Relaxed surfaces of SrCo2Si2 (I4/mmm)

Miller indices refer to the conventional cell with roughly a = 4.0 Å, c = 10.4 Å. A slab's termination, or an adsorbate's site, needn't be the most stable one. Unless it was free, the lattice is the bulk crystal's, which may come from another functional.

A (001) slab (12 Co, 12 Si and 6 Sr atoms), relaxed in r2SCAN:
30
Lattice="5.5235 0 0 0 5.5235 0 0 0 31.6477" pbc="T T F"
Sr 0 0 7.837
Si 2.762 0 9.294
Si 0 2.762 9.297
Co 1.387 1.386 10.4
Co 4.137 1.386 10.4
Co 1.387 4.137 10.4
Co 4.137 4.137 10.4
Si 0 0 11.485
Si 2.762 2.762 11.495
Sr 2.762 0 13.106
Sr 0 2.762 13.105
Si 0 0 14.728
Si 2.762 2.762 14.729
Co 1.38 1.381 15.824
Co 4.144 1.381 15.824
Co 1.38 4.143 15.824
Co 4.144 4.143 15.824
Si 2.762 0 16.919
Si 0 2.762 16.919
Sr 0 0 18.543
Sr 2.762 2.762 18.542
Si 2.762 0 20.152
Si 0 2.762 20.163
Co 1.387 1.375 21.247
Co 4.137 1.375 21.247
Co 1.387 4.148 21.247
Co 4.137 4.148 21.247
Si 0 0 22.351
Si 2.762 2.762 22.354
Sr 0 2.762 23.811

A (001) slab (6 Co, 6 Si and 3 Sr atoms), relaxed in r2SCAN with the first 5 atoms held:
15
Lattice="3.9057 0 0 0 3.9057 0 0 0 30.0399" pbc="T T F"
Si 1.953 1.953 13.116
Co 1.953 0 14.216
Co 0 1.953 14.216
Si 0 0 15.316
Sr 1.953 1.953 16.924
Si 0 0 7.857
Co 1.953 0 8.895
Co 0 1.953 8.895
Si 1.953 1.953 9.969
Sr 0 0 11.534
Si 0 0 18.571
Co 1.953 0 19.656
Co 0 1.953 19.656
Si 1.953 1.953 20.8
Sr 0 0 22.279

A (103) slab (12 Co, 12 Si and 6 Sr atoms), relaxed in r2SCAN:
30
Lattice="3.9057 0 0 -1.9529 7.9784 0 0 0 29.9821" pbc="T T F"
Co 1.953 2.004 8.092
Sr 1.953 5.295 8.22
Si 0 7.821 8.308
Si 0 2.806 8.681
Co 0 0.531 9.121
Co 0 6.903 10.342
Si 0 4.663 10.734
Sr 1.953 2.183 11.071
Si 1.953 7.622 11.165
Co 1.953 5.436 11.584
Co 0 4.032 12.925
Si 0 1.875 13.527
Si 1.953 4.772 13.715
Sr 0 7.315 13.69
Co 1.953 2.622 14.316
Co 0 1.237 15.666
Sr 0 4.523 16.292
Si 1.953 7.066 16.267
Si 1.953 1.984 16.455
Co 0 7.806 17.057
Co 1.953 6.402 18.398
Si 1.953 4.215 18.817
Sr 0 1.676 18.911
Si 0 7.175 19.248
Co 0 4.935 19.64
Co 1.953 3.328 20.861
Si 1.953 1.053 21.301
Si 0 4.016 21.674
Sr 1.953 6.542 21.762
Co 0 1.855 21.89

A (105) slab (24 Co, 24 Si and 12 Sr atoms), relaxed in r2SCAN:
60
Lattice="7.8115 0 0 -1.9529 11.1658 0 0 0 26.7668" pbc="T T F"
Sr -0.001 0.283 7.777
Si 1.985 2.626 8.314
Si 5.827 2.629 8.317
Co 1.958 4.767 8.627
Co 5.854 4.771 8.629
Co 0.001 3.1 9.237
Co 3.905 3.096 9.288
Si 0.003 5.375 9.383
Si 3.903 5.366 9.418
Sr 1.954 7.868 9.462
Sr 5.858 7.82 9.577
Si 0.005 10.259 9.959
Si 3.901 10.258 9.96
Co 1.963 1.324 10.105
Co 5.848 1.324 10.106
Si 0 1.812 11.043
Co 1.953 10.764 10.953
Co 5.859 10.76 10.955
Si 3.906 1.81 11.077
Sr 1.945 4.285 11.61
Sr 5.867 4.284 11.61
Si 0.007 6.767 11.879
Si 3.899 6.759 11.88
Co 0.003 9.034 11.865
Co 3.903 9.03 11.864
Si 5.858 9.548 12.808
Si 1.954 9.561 12.811
Co 1.953 7.333 12.876
Co 5.859 7.322 12.874
Sr 1.937 0.92 13.383
Sr 5.875 0.919 13.383
Co 0 5.682 13.892
Co 3.905 5.671 13.891
Si 3.905 3.443 13.956
Si 0.001 3.456 13.959
Co 1.956 3.974 14.903
Co 5.856 3.97 14.902
Si 1.96 6.245 14.887
Si 5.852 6.238 14.888
Sr -0.008 8.72 15.157
Sr 3.914 8.719 15.157
Si 0 0.027 15.724
Si 3.906 0.029 15.69
Co 0 2.244 15.812
Co 3.906 2.241 15.813
Co 1.963 0.514 16.661
Co 5.848 0.514 16.661
Si 1.958 2.746 16.807
Si 5.853 2.745 16.808
Sr 0.001 5.184 17.19
Sr 3.905 5.136 17.304
Si 1.956 7.638 17.348
Si 5.856 7.629 17.384
Co 1.953 9.909 17.479
Co 5.858 9.904 17.53
Co 0.005 8.233 18.138
Co 3.901 8.237 18.14
Si 0.032 10.375 18.45
Si 3.874 10.378 18.453
Sr 0.001 1.556 18.989
